Relaxed point defects in CaY3CuAu3Si4 (Cmcm)

Each is one defect in a periodic cell, named by the atoms that it adds and removes. Nearby atoms may have rearranged, and its site needn't be the most stable one. Unless it was free, the lattice is the bulk crystal's, which may come from another functional.

One Cu vacancy (Au18Ca6Cu5Si24Y18), relaxed in r2SCAN:
71
Lattice="8.3142 0 -7.9653 -12.4712 -7.3984 0 -12.4712 7.3984 0" pbc="T T T"
Y -10.383 -3.701 -7.956
Y -2.108 -3.696 -7.951
Y 2.058 -3.692 -7.955
Y -4.154 0.004 -7.954
Ca 0.006 0.008 -7.956
Y -6.231 3.696 -7.962
Y -6.194 -3.705 -7.945
Ca -8.324 0.009 -7.948
Au -6.157 -6.156 -5.974
Si -8.245 -4.898 -5.975
Si -12.476 -2.468 -5.971
Au -8.315 -2.452 -5.979
Si -4.157 -2.468 -5.974
Au 0.001 -2.452 -5.969
Si -14.516 -1.246 -5.977
Si -10.463 -1.232 -5.977
Si -6.169 -1.233 -5.974
Si -2.145 -1.233 -5.974
Si 2.149 -1.232 -5.971
Au -14.629 1.242 -5.974
Au -10.451 1.234 -5.971
Au -6.254 1.229 -5.973
Au -2.06 1.229 -5.975
Au 2.137 1.234 -5.977
Si -12.54 2.501 -5.973
Si -4.157 2.455 -5.974
Cu -8.342 2.665 -5.974
Cu 0.028 2.665 -5.974
Si -8.309 4.931 -5.977
Au -4.157 4.892 -5.974
Si -6.269 6.153 -5.971
Y -10.372 -3.692 -3.993
Y -6.206 -3.696 -3.996
Y -2.12 -3.705 -4.003
Y -20.759 0 -3.982
Y -12.496 -0.007 -3.983
Ca -8.32 0.008 -3.992
Y -4.16 0.004 -3.994
Ca 0.01 0.009 -4
Y -10.402 3.698 -3.992
Y -6.233 3.694 -3.982
Y -2.084 3.696 -3.986
Ca -16.632 -0.06 -3.947
Si -10.333 -6.155 -1.98
Au -12.467 -4.937 -2.007
Si -8.314 -4.923 -1.991
Cu -16.624 -2.672 -1.964
Cu -8.314 -2.662 -1.991
Si -12.468 -2.498 -1.974
Si -4.16 -2.498 -2.009
Au -18.711 -1.223 -1.963
Au -14.542 -1.227 -1.966
Au -10.397 -1.222 -1.995
Au -6.231 -1.222 -1.988
Au -2.086 -1.227 -2.016
Si -18.766 1.243 -2.002
Si -14.501 1.235 -2.013
Si -10.459 1.238 -2.002
Si -6.169 1.238 -1.981
Si -2.127 1.235 -1.97
Au -16.632 2.461 -1.976
Si -12.481 2.462 -1.988
Au -8.314 2.465 -1.991
Si -4.147 2.462 -1.994
Cu -12.475 4.726 -2.019
Si -8.314 4.91 -1.991
Au -10.389 6.175 -2.019
Y -20.812 0 -0.001
Y -4.133 -0.007 0.001
Y -10.396 3.694 -0.001
Ca -12.467 7.339 -0.036
